Relaxed structures from a DFT study of Ti(N(CH3)2)2(HCl)(NH2) adsorbed on N/Ti-terminated TiN(100)

They can include metastable forms and reference structures, such as a clean host or a free molecule. Learned potentials proposed many of the starting structures, and made any amorphous part.

A slab (C4ClH15N51Ti49, net moment 0.8 μB), relaxed in rev-vdW-DF2 with the first 48 atoms held:
120
Lattice="10.7848 0 0 -4.148 9.9552 0 0 0 25" pbc="T T F"
N 0.01 0 6
Ti 2.084 0.415 6
N 4.158 0.83 6
Ti 6.232 1.244 6
N 8.306 1.659 6
Ti -0.405 2.074 6
N 1.669 2.489 6
Ti 3.743 2.904 6
N 5.817 3.318 6
Ti 7.891 3.733 6
N -0.82 4.148 6
Ti 1.254 4.563 6
N 3.328 4.978 6
Ti 5.402 5.392 6
N 7.476 5.807 6
Ti -1.234 6.222 6
N 0.84 6.637 6
Ti 2.914 7.052 6
N 4.988 7.466 6
Ti 7.062 7.881 6
N -1.649 8.296 6
Ti 0.425 8.711 6
N 2.499 9.126 6
Ti 4.573 9.54 6
Ti 0.01 0 8.115
N 2.084 0.415 8.115
Ti 4.158 0.83 8.115
N 6.232 1.244 8.115
Ti 8.306 1.659 8.115
N -0.405 2.074 8.115
Ti 1.669 2.489 8.115
N 3.743 2.904 8.115
Ti 5.817 3.318 8.115
N 7.891 3.733 8.115
Ti -0.82 4.148 8.115
N 1.254 4.563 8.115
Ti 3.328 4.978 8.115
N 5.402 5.392 8.115
Ti 7.476 5.807 8.115
N -1.234 6.222 8.115
Ti 0.84 6.637 8.115
N 2.914 7.052 8.115
Ti 4.988 7.466 8.115
N 7.062 7.881 8.115
Ti -1.649 8.296 8.115
N 0.425 8.711 8.115
Ti 2.499 9.126 8.115
N 4.573 9.54 8.115
Ti 2.082 0.416 10.206
N 4.165 0.832 10.235
Ti 6.264 1.221 10.237
Ti -0.427 2.064 10.224
N 1.669 2.489 10.235
Ti 3.752 2.9 10.211
N 5.819 3.32 10.242
Ti 7.895 3.707 10.231
N -0.82 4.148 10.236
Ti 1.256 4.559 10.212
N 3.33 4.982 10.239
Ti 5.402 5.425 10.232
N 7.475 5.802 10.238
Ti -1.245 6.219 10.208
N 0.843 6.636 10.237
Ti 2.94 7.082 10.235
Ti 7.024 7.882 10.219
N -1.647 8.294 10.236
Ti 0.457 8.722 10.222
N 2.5 9.125 10.244
N 8.306 1.655 10.254
N 4.986 7.472 10.255
N -4.146 9.953 10.252
Ti 4.555 9.536 10.361
Ti 4.14 0.842 12.219
Ti 1.678 2.506 12.222
Ti 5.803 3.327 12.226
Ti -0.805 4.156 12.227
Ti 3.317 4.965 12.225
Ti 7.495 5.805 12.226
Ti 0.827 6.617 12.218
Ti -1.635 8.284 12.216
Ti 0.098 0.015 12.259
N 7.089 7.878 12.348
N 2.091 0.417 12.388
N 6.207 1.262 12.361
Ti 8.311 1.72 12.387
N -0.381 2.088 12.355
N 3.744 2.906 12.385
N 7.894 3.753 12.383
N 1.256 4.562 12.388
N 5.409 5.375 12.385
N -1.231 6.223 12.382
N 2.895 7.025 12.362
Ti 5.011 7.417 12.39
N 0.391 8.702 12.355
Ti 2.429 9.112 12.366
N 4.577 9.545 12.435
Ti 4.429 9.532 14.374
N 2.456 9.09 14.56
N 8.384 1.658 14.659
N 5.066 7.501 14.664
H 6.278 1.873 14.805
H 3.193 6.515 14.823
H -0.297 1.801 14.931
H 6.833 6.328 14.948
H 7.091 8.099 14.898
H 2.113 8.191 14.913
H 1.835 9.815 14.933
H -1.155 3.364 15.005
H 7.203 3.36 15.135
H 4.611 5.481 15.152
C 6.4 7.314 15.238
C 7.197 2.258 15.27
C 9.558 2.284 15.269
C 4.195 6.503 15.272
H 6.375 7.324 16.348
H 7.15 2.063 16.362
H 9.514 2.238 16.378
H 4.08 6.652 16.378
Cl 4.699 9.577 17.213
H 4.388 8.312 17.266

A slab (C4ClH15N51Ti49), relaxed in rev-vdW-DF2 with the first 48 atoms held:
120
Lattice="10.7848 0 0 -4.148 9.9552 0 0 0 25" pbc="T T F"
N 0.01 0 6
Ti 2.084 0.415 6
N 4.158 0.83 6
Ti 6.232 1.244 6
N 8.306 1.659 6
Ti -0.405 2.074 6
N 1.669 2.489 6
Ti 3.743 2.904 6
N 5.817 3.318 6
Ti 7.891 3.733 6
N -0.82 4.148 6
Ti 1.254 4.563 6
N 3.328 4.978 6
Ti 5.402 5.392 6
N 7.476 5.807 6
Ti -1.234 6.222 6
N 0.84 6.637 6
Ti 2.914 7.052 6
N 4.988 7.466 6
Ti 7.062 7.881 6
N -1.649 8.296 6
Ti 0.425 8.711 6
N 2.499 9.126 6
Ti 4.573 9.54 6
Ti 0.01 0 8.115
N 2.084 0.415 8.115
Ti 4.158 0.83 8.115
N 6.232 1.244 8.115
Ti 8.306 1.659 8.115
N -0.405 2.074 8.115
Ti 1.669 2.489 8.115
N 3.743 2.904 8.115
Ti 5.817 3.318 8.115
N 7.891 3.733 8.115
Ti -0.82 4.148 8.115
N 1.254 4.563 8.115
Ti 3.328 4.978 8.115
N 5.402 5.392 8.115
Ti 7.476 5.807 8.115
N -1.234 6.222 8.115
Ti 0.84 6.637 8.115
N 2.914 7.052 8.115
Ti 4.988 7.466 8.115
N 7.062 7.881 8.115
Ti -1.649 8.296 8.115
N 0.425 8.711 8.115
Ti 2.499 9.126 8.115
N 4.573 9.54 8.115
Ti 2.052 0.438 10.238
N 4.151 0.828 10.232
Ti 6.233 1.242 10.213
N 8.315 1.661 10.244
N 1.668 2.489 10.241
Ti 3.713 2.893 10.224
N 5.814 3.319 10.233
Ti 7.925 3.735 10.217
Ti 1.231 4.533 10.245
N 3.324 4.978 10.236
Ti 5.409 5.396 10.208
N 7.477 5.812 10.238
Ti -1.232 6.189 10.23
N 0.839 6.632 10.24
Ti 2.912 7.055 10.21
N 4.988 7.467 10.237
Ti 7.057 7.905 10.224
N -1.651 8.295 10.241
Ti 0.419 8.716 10.208
N 2.499 9.125 10.238
Ti 4.595 9.546 10.226
N 0.009 0.005 10.258
N -0.819 4.143 10.255
Ti -0.382 2.084 10.357
Ti 4.182 0.815 12.219
Ti 8.22 1.638 12.23
Ti 5.808 3.332 12.212
Ti 3.341 5 12.22
Ti 7.457 5.82 12.221
Ti 0.849 6.648 12.225
Ti 4.976 7.458 12.226
Ti -1.635 8.285 12.223
Ti 2.49 9.108 12.226
N 3.787 2.913 12.349
N 7.87 3.731 12.349
N 2.106 0.393 12.354
N 6.229 1.243 12.39
N -0.401 2.085 12.44
Ti 1.753 2.496 12.357
Ti -0.858 4.202 12.37
N 1.269 4.592 12.381
N 5.4 5.394 12.385
N -1.242 6.241 12.384
N 2.912 7.052 12.387
N 7.061 7.864 12.384
N 0.425 8.706 12.386
N 4.552 9.533 12.377
Ti 6.653 9.889 12.379
Ti -0.074 2.194 14.372
N 10.538 0.15 14.616
N 1.948 2.451 14.627
N -0.995 3.988 14.697
H 2.436 0.391 14.777
H 3.837 1.502 14.845
H 7.653 3.835 14.846
H 1.893 4.561 14.792
H 5.483 9.65 14.761
H 8.496 2.296 14.927
H 3.529 3.836 14.911
H 0.227 5.679 15.011
C 2.774 1.365 15.152
C 8.581 3.377 15.239
C 2.457 3.702 15.173
H -3.73 9.639 15.244
H -1.504 5.974 15.255
C -0.697 5.229 15.401
H 2.772 1.346 16.262
H 8.565 3.394 16.345
H 2.42 3.725 16.291
H -0.578 5.067 16.492
H 1.101 2.981 17.398
Cl 0.125 2.127 17.51

A slab (C4ClH15N51Ti49, net moment 0.9 μB), relaxed in rev-vdW-DF2 with the first 48 atoms held:
120
Lattice="10.7848 0 0 -4.148 9.9552 0 0 0 25" pbc="T T F"
N 0.01 0 6
Ti 2.084 0.415 6
N 4.158 0.83 6
Ti 6.232 1.244 6
N 8.306 1.659 6
Ti -0.405 2.074 6
N 1.669 2.489 6
Ti 3.743 2.904 6
N 5.817 3.318 6
Ti 7.891 3.733 6
N -0.82 4.148 6
Ti 1.254 4.563 6
N 3.328 4.978 6
Ti 5.402 5.392 6
N 7.476 5.807 6
Ti -1.234 6.222 6
N 0.84 6.637 6
Ti 2.914 7.052 6
N 4.988 7.466 6
Ti 7.062 7.881 6
N -1.649 8.296 6
Ti 0.425 8.711 6
N 2.499 9.126 6
Ti 4.573 9.54 6
Ti 0.01 0 8.115
N 2.084 0.415 8.115
Ti 4.158 0.83 8.115
N 6.232 1.244 8.115
Ti 8.306 1.659 8.115
N -0.405 2.074 8.115
Ti 1.669 2.489 8.115
N 3.743 2.904 8.115
Ti 5.817 3.318 8.115
N 7.891 3.733 8.115
Ti -0.82 4.148 8.115
N 1.254 4.563 8.115
Ti 3.328 4.978 8.115
N 5.402 5.392 8.115
Ti 7.476 5.807 8.115
N -1.234 6.222 8.115
Ti 0.84 6.637 8.115
N 2.914 7.052 8.115
Ti 4.988 7.466 8.115
N 7.062 7.881 8.115
Ti -1.649 8.296 8.115
N 0.425 8.711 8.115
Ti 2.499 9.126 8.115
N 4.573 9.54 8.115
Ti 2.081 0.416 10.207
N 4.165 0.831 10.235
Ti 6.264 1.221 10.236
Ti -0.427 2.063 10.224
N 1.669 2.489 10.235
Ti 3.752 2.9 10.211
N 5.819 3.32 10.241
Ti 7.896 3.706 10.23
N -0.82 4.148 10.236
Ti 1.255 4.56 10.212
N 3.33 4.982 10.239
Ti 5.402 5.425 10.231
N 7.475 5.802 10.237
Ti -1.244 6.22 10.209
N 0.843 6.637 10.237
Ti 2.94 7.082 10.233
Ti 7.024 7.884 10.221
N -1.647 8.295 10.236
Ti 0.456 8.722 10.222
N 2.501 9.125 10.247
N 8.306 1.655 10.253
N 4.986 7.473 10.254
N -4.146 9.953 10.255
Ti 4.557 9.537 10.363
Ti 4.14 0.842 12.218
Ti 1.68 2.506 12.222
Ti 5.803 3.328 12.224
Ti -0.805 4.155 12.227
Ti 3.317 4.965 12.224
Ti 7.496 5.805 12.224
Ti 0.827 6.617 12.218
Ti -1.634 8.285 12.217
Ti 0.097 0.016 12.267
N 2.092 0.418 12.388
N 6.207 1.262 12.359
Ti 8.306 1.716 12.388
N -0.381 2.089 12.351
N 3.744 2.907 12.385
N 7.893 3.754 12.379
N 1.257 4.562 12.388
N 5.409 5.376 12.38
N -1.231 6.223 12.382
N 2.896 7.027 12.358
Ti 5.01 7.418 12.389
N 7.09 7.877 12.352
N 0.394 8.703 12.358
Ti 2.43 9.111 12.37
N 4.578 9.545 12.439
Ti 4.464 9.546 14.383
N 8.369 1.69 14.649
N 2.486 9.111 14.567
N 5.045 7.471 14.654
H 6.253 1.838 14.797
H 3.138 6.542 14.792
H -0.322 1.958 14.908
H -1.27 3.476 14.902
H 6.745 6.2 14.921
H 7.095 7.964 14.896
H 1.861 9.838 14.927
H 2.162 8.22 14.952
H 7.129 3.356 15.106
H 4.515 5.459 15.106
C 9.51 2.408 15.222
C 6.362 7.208 15.21
C 7.161 2.256 15.255
C 4.133 6.492 15.252
H 7.123 2.076 16.35
H 9.469 2.418 16.331
H 4.025 6.644 16.349
H 6.347 7.169 16.333
H 5.66 8.499 17.127
Cl 5.089 9.674 17.083

A slab (C4ClH15N51Ti49, net moment 0.9 μB), relaxed in rev-vdW-DF2 with the first 48 atoms held:
120
Lattice="10.7848 0 0 -4.148 9.9552 0 0 0 25" pbc="T T F"
N 0.01 0 6
Ti 2.084 0.415 6
N 4.158 0.83 6
Ti 6.232 1.244 6
N 8.306 1.659 6
Ti -0.405 2.074 6
N 1.669 2.489 6
Ti 3.743 2.904 6
N 5.817 3.318 6
Ti 7.891 3.733 6
N -0.82 4.148 6
Ti 1.254 4.563 6
N 3.328 4.978 6
Ti 5.402 5.392 6
N 7.476 5.807 6
Ti -1.234 6.222 6
N 0.84 6.637 6
Ti 2.914 7.052 6
N 4.988 7.466 6
Ti 7.062 7.881 6
N -1.649 8.296 6
Ti 0.425 8.711 6
N 2.499 9.126 6
Ti 4.573 9.54 6
Ti 0.01 0 8.115
N 2.084 0.415 8.115
Ti 4.158 0.83 8.115
N 6.232 1.244 8.115
Ti 8.306 1.659 8.115
N -0.405 2.074 8.115
Ti 1.669 2.489 8.115
N 3.743 2.904 8.115
Ti 5.817 3.318 8.115
N 7.891 3.733 8.115
Ti -0.82 4.148 8.115
N 1.254 4.563 8.115
Ti 3.328 4.978 8.115
N 5.402 5.392 8.115
Ti 7.476 5.807 8.115
N -1.234 6.222 8.115
Ti 0.84 6.637 8.115
N 2.914 7.052 8.115
Ti 4.988 7.466 8.115
N 7.062 7.881 8.115
Ti -1.649 8.296 8.115
N 0.425 8.711 8.115
Ti 2.499 9.126 8.115
N 4.573 9.54 8.115
Ti 2.075 0.412 10.209
N 4.162 0.829 10.237
Ti 6.258 1.275 10.233
Ti -0.442 2.076 10.221
N 1.671 2.487 10.236
Ti 3.774 2.915 10.222
N 5.82 3.318 10.247
Ti 1.252 4.564 10.207
N 3.335 4.979 10.235
Ti 5.434 5.369 10.236
Ti -1.257 6.212 10.224
N 0.839 6.637 10.235
Ti 2.922 7.048 10.211
N 4.989 7.468 10.241
Ti 7.066 7.854 10.23
N -1.649 8.296 10.235
Ti 0.426 8.707 10.212
N 2.5 9.13 10.239
Ti 4.573 9.574 10.231
N -4.139 9.951 10.237
N 8.305 1.665 10.254
N -0.827 4.146 10.255
N 7.476 5.803 10.253
Ti 7.875 3.729 10.363
Ti 4.146 0.81 12.218
Ti 1.684 2.478 12.217
Ti 3.311 4.99 12.219
Ti 0.85 6.654 12.222
Ti 4.973 7.476 12.224
Ti -1.634 8.303 12.227
Ti 2.488 9.113 12.224
Ti -4.118 9.953 12.224
Ti -0.732 4.164 12.267
N 2.088 0.416 12.382
N 6.215 1.22 12.359
Ti 8.328 1.611 12.389
N -0.376 2.07 12.352
N 3.713 2.895 12.358
Ti 5.749 3.304 12.37
N 7.897 3.738 12.439
N 1.263 4.566 12.388
N 5.378 5.41 12.359
Ti 7.476 5.864 12.388
N -1.211 6.237 12.351
N 2.915 7.055 12.385
N 7.064 7.902 12.379
N 0.427 8.71 12.388
N 4.579 9.524 12.38
Ti 7.785 3.74 14.384
N 5.808 3.301 14.567
N 7.536 5.839 14.648
N 8.367 1.662 14.653
H 6.462 0.728 14.791
H 5.42 5.975 14.801
H 10.066 0.392 14.918
H -0.367 2.155 14.892
H 5.488 2.407 14.948
H 5.181 4.024 14.932
H -1.156 6.119 14.904
H -2.113 7.632 14.897
H 6.289 7.499 15.103
H 3.694 9.605 15.108
C 9.684 1.399 15.207
C -2.111 6.564 15.219
C 7.457 0.682 15.252
C 6.326 6.399 15.255
H 7.347 0.835 16.348
H 9.67 1.359 16.331
H -2.15 6.577 16.327
H 6.292 6.223 16.351
H 9.012 2.698 17.107
Cl 8.436 3.872 17.073
